Relaxed structures: amorphous SiO2/HfO2 with an oxide layer of 75% Tm and 25% Pa

Each slab has the added oxide between SiO2 below and HfO2 above. Learned potentials melted, quenched and relaxed it. DFT then relaxed only its middle, for up to 12 steps.

A slab (Hf24O110Pa2Si24Tm6), relaxed in r2SCAN:
166
Lattice="10.5 0 0 0 10.5 0 0 0 30" pbc="T T F"
O 9.397 2.346 5.491
O 0.727 4.237 5.525
O 8.346 4.826 5.498
Si 9.644 3.925 5.893
O 1.41 1.772 5.961
O 10.32 10.194 5.982
O 6.551 6.678 6.105
O 3.377 3.662 6.169
Si 10.37 1.303 6.277
Si 1.814 3.294 6.371
O 2.364 9.515 6.486
Si 7.235 5.285 6.615
O 4.699 8.564 6.71
O 6.019 4.172 6.76
Si 0.819 9.331 6.937
O 4.219 6.012 7.03
Si 5.361 7.169 7.097
Si 4.443 4.417 7.152
O 0.429 7.787 7.265
O 9.6 4.135 7.48
Si 3.451 9.07 7.614
O 9.992 1.498 7.859
O 1.483 3.366 7.969
O 7.773 5.666 8.124
O 0.869 9.965 8.437
O 2.749 7.837 8.452
Si 0.24 4.218 8.599
Si 1.226 7.245 8.614
O 5.928 7.349 8.625
O 4.053 10.207 8.617
O 4.112 3.984 8.677
O 0.948 5.666 8.71
Si 10.428 0.563 9.112
Si 7.144 6.574 9.322
O 8.928 0.238 9.796
O 6.171 0.268 9.978
O 10.432 3.614 10.052
O 8.199 7.578 10.062
O 0.837 7.767 10.073
Si 4.713 9.995 10.093
O 0.795 1.207 10.299
Si 3.784 4.119 10.26
O 6.542 5.716 10.536
O 4.863 8.482 10.547
O 2.572 3.115 10.616
Si 7.598 0.382 10.71
O 3.461 5.624 10.687
Si 1.044 2.698 10.904
O 5.129 3.656 11.138
O 3.715 0.157 11.237
Si 0.499 7.29 11.561
Si 8.368 8.127 11.587
O 7.524 1.645 11.729
Si 6.113 4.785 11.764
O 10.385 5.865 11.83
O 7.659 9.628 11.776
Tm 4.092 7.153 11.884
O 9.904 8.425 11.963
O 0.671 2.869 12.442
O 7.543 4.149 12.369
O 1.879 7.482 12.479
O 7.575 7.424 12.783
Si 3.705 10.281 12.816
O 5.376 5.65 12.933
Si 7.436 2.619 13.003
Tm 9.89 4.328 13.115
O 4.855 9.166 13.108
O 2.345 9.721 13.525
O 3.925 1.198 13.576
O 6.024 2.806 13.819
Hf 6.861 9.078 13.843
O 8.694 2.48 13.979
Si 1.848 8.232 13.985
Si 5.201 1.542 14.468
O 6.333 0.425 14.586
O 0.406 8.253 14.638
O 2.894 7.371 14.866
O 8.573 9.531 14.931
O 10.444 4.97 15.042
O 6.162 7.804 15.113
Tm 5.581 5.576 15.172
Tm 9.439 1.029 15.52
O 3.67 4.64 15.743
O 4.638 1.982 15.921
O 0.548 2.598 16.058
Si 0.171 4.169 16.395
Pa 9.693 8.269 16.446
Tm 2.711 2.792 16.523
O 6.868 4.414 16.453
Hf 2.848 6.303 16.612
O 8.003 6.799 16.689
O 4.749 6.715 16.845
O 0.058 10.185 16.894
O 8.087 1.39 17.006
Tm 6.332 2.462 17.133
O 0.871 7.067 17.061
Hf 6.156 8.226 17.095
O 1.588 4.585 17.245
O 9.623 4.502 17.584
O 7.901 9.239 17.601
O 4.965 9.669 17.66
O 2.756 1.44 18.225
Pa 7.696 5.328 18.31
O 9.834 1.71 18.814
O 5.936 3.768 18.83
O 2.693 6.606 18.786
O 6.393 7.036 18.763
Hf 8.271 0.285 18.864
O 6.293 1.132 18.916
Hf 0.764 5.861 18.923
O 9.471 6.84 18.915
Hf 1.003 0.52 19.021
Hf 4.241 0.232 19.21
O 2.41 9.612 19.486
O 10.049 9.65 19.455
O 8.142 3.957 20.013
O 0.596 4.296 20.064
O 7.697 9.258 20.283
Hf 6.353 2.586 20.412
Hf 2.941 7.833 20.397
O 4.642 9.168 20.411
Hf 9.851 2.857 20.476
Hf 9.425 8.07 20.512
Hf 6.21 7.9 20.563
O 0.936 7.111 20.713
O 0.865 1.364 20.831
O 4.656 1.501 20.812
O 8.052 1.476 20.839
O 4.522 6.694 20.969
O 7.918 6.736 20.991
O 2.743 2.666 22.562
O 6.243 2.668 22.563
O 9.737 2.67 22.565
O 2.742 7.918 22.574
O 6.243 7.92 22.576
O 9.735 7.922 22.577
O 2.744 0.139 22.76
O 6.245 0.14 22.763
O 9.744 0.142 22.763
O 2.745 5.393 22.766
O 6.246 5.393 22.768
O 9.745 5.395 22.77
Hf 0.994 1.255 23.046
Hf 4.496 1.254 23.046
Hf 7.994 1.258 23.048
Hf 0.994 6.508 23.06
Hf 4.496 6.506 23.059
Hf 7.994 6.511 23.063
Hf 2.745 3.917 24.148
Hf 6.246 3.917 24.151
Hf 9.745 3.919 24.152
Hf 2.744 9.173 24.155
Hf 6.244 9.172 24.157
Hf 9.743 9.175 24.158
O 0.993 2.625 24.516
O 4.494 2.624 24.518
O 7.993 2.625 24.523
O 0.992 7.878 24.53
O 4.493 7.878 24.531
O 7.991 7.879 24.538
O 0.998 5.065 24.582
O 4.495 5.064 24.581
O 7.996 5.066 24.584
O 0.995 10.32 24.577
O 4.493 10.32 24.578
O 7.995 10.322 24.58

A slab (Hf24O110Pa2Si24Tm6), relaxed in r2SCAN:
166
Lattice="10.5 0 0 0 10.5 0 0 0 29" pbc="T T F"
O 6.332 1.3 5.032
O 9.19 0.723 5.052
O 3.861 0.31 5.195
O 1.359 10.039 5.278
O 3.289 8.157 5.458
O 3.444 5.372 5.611
Si 7.74 1.018 5.806
Si 2.856 9.693 5.841
Si 10.483 0.13 5.923
Si 4.929 1.329 5.885
O 4.402 2.863 5.965
Si 3.821 6.833 6.237
O 5.456 6.79 6.255
O 7.414 4.981 6.524
O 1.947 3.514 6.61
Si 3.469 4.04 6.561
O 8.003 7.577 6.621
O 7.447 10.14 6.588
O 0.426 1.409 6.793
O 7.867 2.301 6.792
O 9.841 3.925 6.759
O 9.927 9.384 6.797
Si 6.879 6.454 6.949
Si 0.567 2.962 7.185
Si 8.284 3.799 7.22
Si 8.409 9.022 7.226
O 5.157 0.792 7.419
O 3.045 9.826 7.471
O 3.082 6.84 7.716
O 3.98 4.497 8.066
O 5.314 8.679 8.239
Si 4.472 10.071 8.244
O 6.716 6.516 8.569
O 0.556 2.949 8.803
O 8.104 3.951 8.812
O 8.279 9.181 8.818
Si 3.337 5.769 8.877
Si 5.714 7.503 9.356
O 1.93 5.262 9.524
O 4.407 6.592 9.84
O 4.233 10.45 9.786
Si 0.869 4.068 9.961
Si 8.365 3.98 10.424
Si 8.171 8.781 10.36
O 9.922 4.508 10.515
O 6.636 8.125 10.567
O 9.434 7.848 10.739
O 8.23 2.41 10.895
O 8.184 10.204 11.107
O 1.759 3.401 11.164
Si 4.579 0.346 11.31
O 5.97 1.136 11.347
O 7.357 4.947 11.286
Si 7.561 1.115 11.615
O 3.394 1.352 11.785
O 1.173 9.038 11.837
Si 0.138 7.795 11.887
O 1.038 6.467 11.997
Si 2.154 2.258 12.215
O 4.453 9.624 12.359
O 4.897 5.305 12.518
O 1.01 1.19 12.609
Si 6.497 5.243 12.71
Tm 2.761 5.607 12.846
O 7.941 1.093 13.172
O 9.608 3.517 13.218
O 9.668 8.07 13.199
Tm 2.417 9.658 13.298
O 2.552 3.145 13.547
O 6.887 6.621 13.588
Hf 9.836 1.646 13.692
O 7.045 4.054 13.692
O 3.408 7.659 13.881
Tm 5.5 8.293 13.91
Si 8.516 3.893 14.387
Si 9.859 8.685 14.656
O 2.012 5.625 14.815
O 9.552 10.325 14.831
O 3.038 0.929 15.007
O 0.981 8.745 15.009
Si 2.318 2.446 15.056
O 5.752 10.094 15.076
O 0.756 1.985 15.177
O 8.989 5.173 15.21
O 8.59 2.515 15.283
O 8.832 8.031 15.671
Hf 7.542 6.419 15.786
Tm 7.553 0.629 15.863
Pa 2.57 7.106 15.934
O 5.791 7.56 15.956
O 2.795 3.368 16.221
Hf 4.433 0.339 16.441
O 6.576 4.777 16.447
O 3.2 9.018 16.44
Tm 0.482 0.259 16.572
O 5.873 1.778 16.613
O 9.157 0.93 17.449
O 7.032 9.86 17.738
Hf 6.037 3.529 17.753
O 7.635 6.894 17.824
O 1.496 6.979 17.801
O 3.597 1.496 17.896
O 0.928 1.847 18.013
O 0.768 4.411 17.989
Hf 6.012 8.131 17.984
O 4.188 7.045 18.105
O 1.099 9.57 18.134
O 4.227 4.238 18.239
Hf 9.739 3.059 18.266
Hf 2.448 3.284 18.304
O 7.756 2.769 18.39
O 4.586 9.704 18.409
Hf 2.734 8.604 18.699
Pa 7.886 0.661 19.39
O 9.354 4.769 19.397
O 6.228 4.882 19.511
Hf 0.748 5.933 19.502
Tm 0.765 0.458 19.748
Hf 4.094 0.792 19.732
Hf 4.278 5.724 19.67
Hf 7.905 6.112 19.693
O 2.449 4.784 19.839
O 9.312 9.968 19.89
O 5.947 1.659 19.973
O 9.672 2.09 20.043
O 6.134 7.503 19.996
O 2.598 2.123 20.132
O 9.649 7.17 20.143
O 2.539 7.252 20.171
O 2.676 9.944 20.175
O 0.821 0.9 21.792
O 4.318 0.901 21.793
O 7.82 0.901 21.793
O 0.822 6.151 21.796
O 4.319 6.15 21.797
O 7.817 6.152 21.797
O 0.819 3.422 21.985
O 4.319 3.423 21.989
O 7.82 3.423 21.987
O 0.819 8.672 21.987
O 4.322 8.675 21.986
O 7.818 8.672 21.99
Hf 2.568 2.305 22.277
Hf 6.069 2.306 22.277
Hf 9.569 2.305 22.277
Hf 2.57 7.555 22.28
Hf 6.068 7.554 22.283
Hf 9.569 7.555 22.281
Hf 0.82 4.888 23.375
Hf 4.319 4.889 23.378
Hf 7.819 4.889 23.376
Hf 0.82 10.139 23.373
Hf 4.321 10.139 23.375
Hf 7.82 10.138 23.376
O 2.568 0.929 23.75
O 6.07 0.923 23.744
O 9.569 0.925 23.746
O 2.567 3.737 23.804
O 6.07 3.733 23.806
O 9.57 3.735 23.804
O 2.569 6.179 23.753
O 6.066 6.174 23.752
O 9.569 6.176 23.75
O 2.571 8.989 23.803
O 6.068 8.983 23.811
O 9.57 8.985 23.808

A slab (Hf24O110Pa2Si24Tm6), relaxed in r2SCAN:
166
Lattice="10.5 0 0 0 10.5 0 0 0 29" pbc="T T F"
O 3.067 4.83 5.168
O 4.667 7.1 5.236
O 5.625 4.54 5.288
O 2.52 8.545 5.363
O 5.421 1.825 5.549
O 1.335 2.779 5.578
O 0.708 10.421 5.621
Si 4.436 5.567 5.682
O 0.04 7.7 5.698
O 4.965 9.688 5.681
O 9.241 5.176 5.809
O 7.597 3.036 6.047
Si 4.02 8.399 5.972
O 3.071 0.876 6.069
Si 1.106 8.886 6.081
Si 1.522 1.25 6.183
Si 5.995 3.208 6.153
Si 2.011 4.146 6.21
Si 4.64 0.647 6.314
Si 10.241 6.297 6.476
O 1.077 5.396 6.664
Si 8.636 4.002 6.778
O 4.352 5.691 7.303
O 9.753 3.099 7.519
O 2.792 3.655 7.563
O 3.855 8.33 7.602
O 1.115 1.322 7.728
O 5.402 3.393 7.677
O 1.316 8.785 7.707
O 5.012 0.699 7.899
O 7.817 4.798 7.934
O 9.558 6.74 7.895
Si 4.153 4.334 8.162
Si 10.461 2.067 8.537
Si 2.661 8.774 8.625
O 7.336 0.178 8.849
Si 8.626 5.834 8.864
Si 5.948 0.869 9.182
O 9.622 0.869 9.296
O 2.777 10.164 9.422
O 4.225 4.349 9.749
O 7.564 6.725 9.669
O 2.501 7.625 9.711
O 0.471 2.809 9.94
O 5.988 2.298 9.97
O 9.627 5.21 9.969
Si 8.48 10.478 10.002
O 8.926 8.915 10.162
O 5.232 10.364 10.293
O 3.513 1.894 10.41
Si 3.64 0.304 10.601
Si 4.671 3.048 10.639
Si 8.071 7.705 10.844
Si 2.058 7.717 11.268
O 7.7 0.255 11.434
Si 10.228 5.689 11.396
O 1.147 6.391 11.433
Si 0.206 2.762 11.574
O 6.831 8.175 11.699
O 1.298 9.004 11.802
O 9.104 6.856 11.891
O 3.465 7.474 12.039
O 9.354 2.086 12.08
O 3.696 10.28 12.113
O 4.665 3.483 12.15
O 0.061 4.308 12.176
Hf 5.905 9.831 12.331
O 1.456 2.093 12.409
Hf 8.485 0.929 13.435
O 6.013 1.158 13.357
Tm 3.002 3.257 13.374
Tm 1.76 10.373 13.383
Si 3.759 7.558 13.621
O 10.004 10.179 13.573
O 5.116 8.525 13.788
O 7.413 9.631 13.916
Tm 9.168 8.175 13.996
O 3.91 6.04 14.122
O 3.424 1.327 14.24
O 2.619 8.482 14.372
Si 5.024 1.515 14.624
O 10.237 6.419 14.61
O 8.567 1.813 15.225
O 4.986 3.055 15.158
O 2.159 3.854 15.318
O 7.699 7.523 15.514
Hf 6.238 8.962 15.542
O 1.354 0.18 15.704
O 5.484 0.46 15.816
Tm 4.043 5.01 15.937
Hf 0.587 5.28 15.861
O 9.582 9.069 16.074
O 4.77 7.807 16.333
O 2.149 6.271 16.395
Tm 2.628 8.283 16.548
Si 0.204 10.062 16.644
O 0.06 3.343 16.67
Pa 1.923 2.269 17.089
Hf 8.677 2.346 17.125
O 7.04 3.531 17.339
Hf 8.626 7.531 17.346
O 3.655 3.386 17.491
O 10.258 0.823 17.636
O 10.086 6.005 17.556
O 6.839 8.89 17.56
Tm 5.426 1.988 17.727
O 3.421 0.84 17.777
O 0.94 9.143 17.796
O 7.388 0.991 17.903
O 4.195 5.778 17.915
O 7.106 6.349 17.964
Hf 5.319 7.457 18.379
O 3.458 8.447 18.523
O 1.64 3.481 18.913
O 9.102 3.508 18.967
O 8.97 8.778 18.988
Hf 3.559 4.601 19.342
Pa 7.163 4.607 19.279
Hf 7.217 10.051 19.325
O 5.349 3.477 19.439
Hf 0.112 4.908 19.363
Hf 0.009 10.083 19.483
Hf 3.754 10.125 19.468
O 5.428 0.814 19.727
O 5.576 8.856 19.784
O 1.86 0.419 19.913
O 1.9 5.837 19.9
O 8.932 0.659 19.992
O 8.919 5.903 19.965
O 5.417 6.016 19.971
O 0.163 4.758 21.561
O 3.66 4.756 21.562
O 7.16 4.757 21.561
O 0.162 10.008 21.559
O 3.66 10.006 21.56
O 7.162 10.007 21.558
O 0.163 2.035 21.754
O 3.663 2.034 21.755
O 7.162 2.034 21.753
O 0.163 7.284 21.755
O 3.662 7.283 21.757
O 7.163 7.283 21.753
Hf 1.912 0.921 22.044
Hf 5.412 0.921 22.043
Hf 8.912 0.922 22.042
Hf 1.911 6.17 22.046
Hf 5.412 6.17 22.046
Hf 8.913 6.171 22.045
Hf 0.163 3.506 23.143
Hf 3.662 3.506 23.145
Hf 7.162 3.506 23.144
Hf 0.163 8.758 23.144
Hf 3.663 8.756 23.145
Hf 7.163 8.757 23.141
O 1.909 4.801 23.521
O 5.412 4.802 23.52
O 8.912 4.8 23.517
O 1.91 10.051 23.518
O 5.413 10.052 23.517
O 8.91 10.05 23.515
O 1.913 2.359 23.568
O 5.412 2.361 23.568
O 8.912 2.359 23.567
O 1.912 7.61 23.57
O 5.414 7.612 23.567
O 8.912 7.609 23.569

A slab (Hf24O110Pa2Si24Tm6), relaxed in r2SCAN:
166
Lattice="10.5 0 0 0 10.5 0 0 0 29" pbc="T T F"
O 4.816 9.271 5.195
O 5.303 1.534 5.321
O 2.946 6.941 5.418
O 7.318 10.379 5.406
O 1.127 8.597 5.509
O 5.71 4.229 5.622
Si 5.718 0.02 5.769
O 1.994 0.681 5.838
O 5.503 6.865 5.903
Si 4.252 7.87 5.911
O 0.053 6.23 5.985
O 7.854 5.862 6.121
Si 1.434 7.113 6.104
O 9.991 10.393 6.112
Si 5.011 2.874 6.203
O 3.381 3.003 6.169
O 0.699 2.908 6.279
Si 1.025 9.971 6.337
Si 8.499 0.38 6.418
O 8.59 2.023 6.396
Si 6.28 5.552 6.409
Si 2.096 2.129 6.594
Si 9.253 5.872 6.953
Si 9.8 2.844 7.126
O 5.594 0.103 7.392
O 3.852 8.416 7.378
O 9.397 4.352 7.492
O 5.571 2.79 7.748
O 1.685 7.072 7.723
O 1.512 9.627 7.867
O 8.112 10.235 7.861
O 6.005 5.307 8.01
O 2.183 1.842 8.199
O 9.069 6.907 8.217
Si 2.499 8.381 8.259
O 10.091 1.973 8.462
Si 6.66 10.375 8.574
Si 5.738 3.947 8.887
O 6.871 8.745 9.129
Si 0.952 1.698 9.307
Si 8.295 7.905 9.332
O 4.389 3.918 9.741
O 6.561 0.93 9.767
O 2.857 8.425 9.81
O 9.468 8.874 9.908
O 6.923 3.864 9.997
O 0.842 0.298 10.115
O 2.089 5.053 10.148
O 10.116 5.292 10.425
O 0.933 2.825 10.461
O 7.952 6.839 10.573
Si 3.578 4.876 10.739
O 4.274 6.347 10.724
Si 10.072 10.075 10.85
Si 0.856 4.358 10.921
O 8.972 0.785 10.958
Si 3.329 7.616 11.122
Si 7.376 0.845 11.199
Si 8.991 5.918 11.378
Si 6.987 3.764 11.608
O 6.915 10.045 11.949
O 7.027 2.22 12.027
O 2.111 7.051 11.985
O 8.37 4.519 12.074
O 4.172 8.619 12.104
O 3.393 4.187 12.181
O 10.438 9.446 12.29
O 5.909 4.631 12.444
O 0.748 4.332 12.57
O 9.473 6.631 12.759
Tm 0.74 7.801 13.306
Tm 7.176 8.886 13.553
Si 4.249 8.3 13.692
O 5.17 6.896 13.755
Hf 2.428 4.216 13.889
Si 5.635 5.32 13.89
Tm 9.588 4.721 14.064
O 2.801 8.341 14.394
O 5.256 9.348 14.406
O 1.958 2.467 14.549
O 4.425 4.534 14.674
O 6.996 5.281 14.769
O 1.211 5.601 14.811
O 7.811 10.448 14.868
O 9.747 2.961 15.277
O 7.964 7.938 15.343
O 0.273 8.353 15.4
O 9.398 5.941 15.806
O 6.011 2.15 16.05
Tm 2.003 9.59 15.979
Hf 9.191 9.562 16.061
O 0.298 0.461 16.226
Hf 0.984 2.448 16.284
Tm 5.863 10.421 16.255
Tm 8.115 2.294 16.471
Hf 4.739 3.58 16.629
O 2.735 3.76 16.649
O 3.6 0.318 16.667
Pa 7.458 6.475 16.764
Pa 0.597 6.368 16.892
O 5.989 8.324 17.161
O 7.896 4.263 17.268
O 8.093 0.244 17.386
O 0.39 4.16 17.405
O 5.477 5.286 17.406
O 9.163 8.331 17.666
O 1.899 8.368 17.662
O 1.805 1.909 18.276
O 2.145 5.939 18.281
O 5.528 0.147 18.395
O 4.37 2.682 18.381
O 9.291 6.073 18.361
O 9.14 2.239 18.527
Hf 3.627 0.847 18.561
Hf 2.127 3.902 18.808
Hf 9.067 4.172 19.005
Hf 5.675 8.746 19.077
O 7.011 7.029 19.178
Hf 8.893 0.424 19.294
Hf 5.505 5.478 19.439
O 4.361 7.174 19.39
Hf 2.359 7.711 19.483
Hf 9.122 7.755 19.611
O 10.348 9.763 19.739
O 3.609 9.56 19.756
O 0.416 4.205 19.908
O 7.25 4.419 19.899
O 3.762 4.561 19.906
O 0.472 7.293 19.886
O 7.524 9.497 19.87
O 2.056 0.639 21.497
O 5.552 0.635 21.499
O 9.056 0.634 21.503
O 2.058 5.889 21.505
O 5.554 5.885 21.508
O 9.053 5.885 21.508
O 2.051 3.362 21.7
O 5.552 3.361 21.699
O 9.057 3.358 21.698
O 2.052 8.613 21.703
O 5.554 8.608 21.698
O 9.053 8.609 21.694
Hf 0.303 4.473 21.992
Hf 3.802 4.475 21.992
Hf 7.305 4.475 21.99
Hf 0.302 9.725 21.984
Hf 3.805 9.723 21.985
Hf 7.303 9.724 21.984
Hf 2.053 1.886 23.084
Hf 5.551 1.887 23.082
Hf 9.054 1.888 23.085
Hf 2.053 7.139 23.089
Hf 5.554 7.137 23.089
Hf 9.054 7.141 23.087
O 0.311 0.593 23.457
O 3.805 0.593 23.457
O 7.296 0.596 23.455
O 0.301 3.033 23.517
O 3.799 3.033 23.513
O 7.305 3.035 23.51
O 0.31 5.845 23.461
O 3.804 5.842 23.467
O 7.305 5.845 23.463
O 0.299 8.286 23.512
O 3.805 8.282 23.511
O 7.304 8.286 23.511

A slab (Hf24O110Pa2Si24Tm6), relaxed in r2SCAN:
166
Lattice="10.5 0 0 0 10.5 0 0 0 29" pbc="T T F"
O 3.835 1.949 5.117
O 5.42 7.312 5.115
O 4.566 9.791 5.199
O 7.179 9.641 5.277
O 4.214 4.76 5.363
O 2.009 0.063 5.55
O 0.617 8.298 5.607
O 9.753 10.49 5.608
O 0.619 5.64 5.742
O 2.869 7.014 5.654
Si 5.799 8.831 5.681
Si 3.579 0.453 5.76
Si 4.319 6.324 5.859
O 7.817 1.751 5.966
Si 3.627 3.347 5.962
Si 8.202 0.136 6.089
O 2.006 3.444 6.14
Si 0.658 9.84 6.105
Si 1.352 7.005 6.203
O 9.778 3.491 6.25
Si 0.667 4.243 6.573
Si 8.435 2.931 6.95
O 3.978 0.544 7.338
O 5.976 8.555 7.274
O 4.425 3.103 7.358
O 7.401 4.099 7.473
O 4.625 6.351 7.461
O 0.725 9.852 7.714
O 8.092 10.269 7.683
O 1.272 7.04 7.836
Si 4.677 1.736 8.196
O 0.771 4.534 8.171
O 8.822 2.155 8.317
Si 5.634 7.336 8.287
O 6.238 1.427 8.52
Si 7.788 0.97 8.732
O 6.863 6.361 8.737
Si 1.226 8.537 8.676
Si 6.872 4.71 8.945
O 2.615 8.829 9.376
O 5.338 4.548 9.644
Si 1.21 4.723 9.666
O 2.725 5.293 9.691
O 5.35 8.011 9.686
O 4.182 1.866 9.773
O 0.17 8.281 9.906
O 8.175 0.358 10.16
O 7.839 4.594 10.204
O 0.106 5.668 10.381
O 1.255 3.314 10.494
Si 4.056 5.037 10.588
Si 10.204 7.141 10.94
Tm 6.744 6.879 10.957
Si 5.038 1.292 11.08
Tm 3.764 8.597 11.061
O 5.006 10.221 11.055
O 6.547 1.977 11.236
O 4.381 6.409 11.348
O 8.697 7.365 11.338
Si 7.882 1.038 11.603
O 3.573 3.873 11.697
Si 2.025 3.288 11.914
O 8.975 2.05 12.134
Tm 8.205 3.986 12.242
O 0.537 7.064 12.417
O 4.522 1.691 12.59
O 1.97 1.835 12.622
O 6.597 5.443 12.553
O 7.493 10.37 12.648
O 1.328 4.421 12.838
O 2.486 9.573 12.91
O 6.066 7.882 12.983
Si 0.44 5.647 13.399
Si 2.307 0.533 13.598
O 9.436 5.152 13.593
Si 5.799 6.378 13.604
O 4.425 5.634 13.983
O 6.961 3.404 14.069
Hf 7.416 9.159 14.121
Pa 4.786 2.996 14.184
Tm 0.865 8.507 14.216
O 0.954 0.348 14.555
O 1.258 6.33 14.632
O 9.265 8.586 14.564
O 3.32 1.004 14.828
O 2.932 3.455 15.027
O 6.654 6.481 15.045
O 8.289 0.387 15.301
O 5.803 1.45 15.53
O 5.907 9.17 15.517
Tm 3.018 5.55 15.585
Hf 7.275 4.557 15.721
Hf 1.508 1.994 15.924
O 5.401 4.174 16.019
Si 7.334 1.361 16.12
O 0.462 3.655 16.203
O 3.908 7.459 16.291
O 0.937 8.387 16.458
Tm 9.62 9.565 16.623
O 7.763 2.812 16.749
Hf 4.881 10.436 16.761
Hf 6.011 7.423 16.933
O 0.371 0.842 17.191
O 7.869 8.399 17.285
O 3.051 9.992 17.272
O 7.436 5.705 17.402
O 6.964 0.562 17.492
O 2.336 2.631 17.643
Hf 2.54 8.144 17.597
O 2.45 5.648 17.694
Hf 0.783 4.29 18.078
O 5.495 9.059 18.142
O 4.749 1.373 18.44
O 5.12 6.423 18.425
O 10.094 5.801 18.52
O 9.33 10.022 18.8
O 10.092 2.897 18.889
Pa 6.444 2.554 18.962
Hf 7.364 9.449 18.99
Hf 0.07 1.051 19.145
Hf 8.306 5.905 19.17
Hf 3.201 2.344 19.344
O 4.752 3.778 19.364
Hf 3.626 5.762 19.418
O 2.615 7.516 19.579
O 1.971 0.807 19.79
O 2.184 4.124 19.799
O 7.541 4.138 19.795
O 7.571 7.621 19.831
O 7.246 0.83 19.881
O 0.634 2.374 21.465
O 5.88 2.39 21.464
O 0.638 5.878 21.467
O 5.883 5.88 21.464
O 0.631 9.383 21.46
O 5.882 9.378 21.457
O 3.159 2.384 21.664
O 8.408 2.384 21.659
O 3.161 5.881 21.66
O 8.413 5.878 21.654
O 3.159 9.383 21.652
O 8.405 9.38 21.663
Hf 2.043 0.632 21.946
Hf 7.296 0.632 21.946
Hf 7.292 4.133 21.949
Hf 2.046 7.633 21.944
Hf 7.295 7.627 21.945
Hf 2.046 4.133 21.951
Hf 4.63 2.384 23.05
Hf 9.88 2.379 23.047
Hf 4.631 5.883 23.049
Hf 9.879 5.878 23.047
Hf 4.629 9.382 23.04
Hf 9.882 9.379 23.045
O 0.673 0.627 23.419
O 5.922 0.634 23.412
O 0.672 4.128 23.421
O 5.923 4.135 23.424
O 0.673 7.634 23.413
O 5.923 7.633 23.416
O 3.482 0.631 23.471
O 8.733 0.633 23.473
O 3.482 4.135 23.481
O 8.731 4.133 23.475
O 3.482 7.636 23.471
O 8.733 7.625 23.473
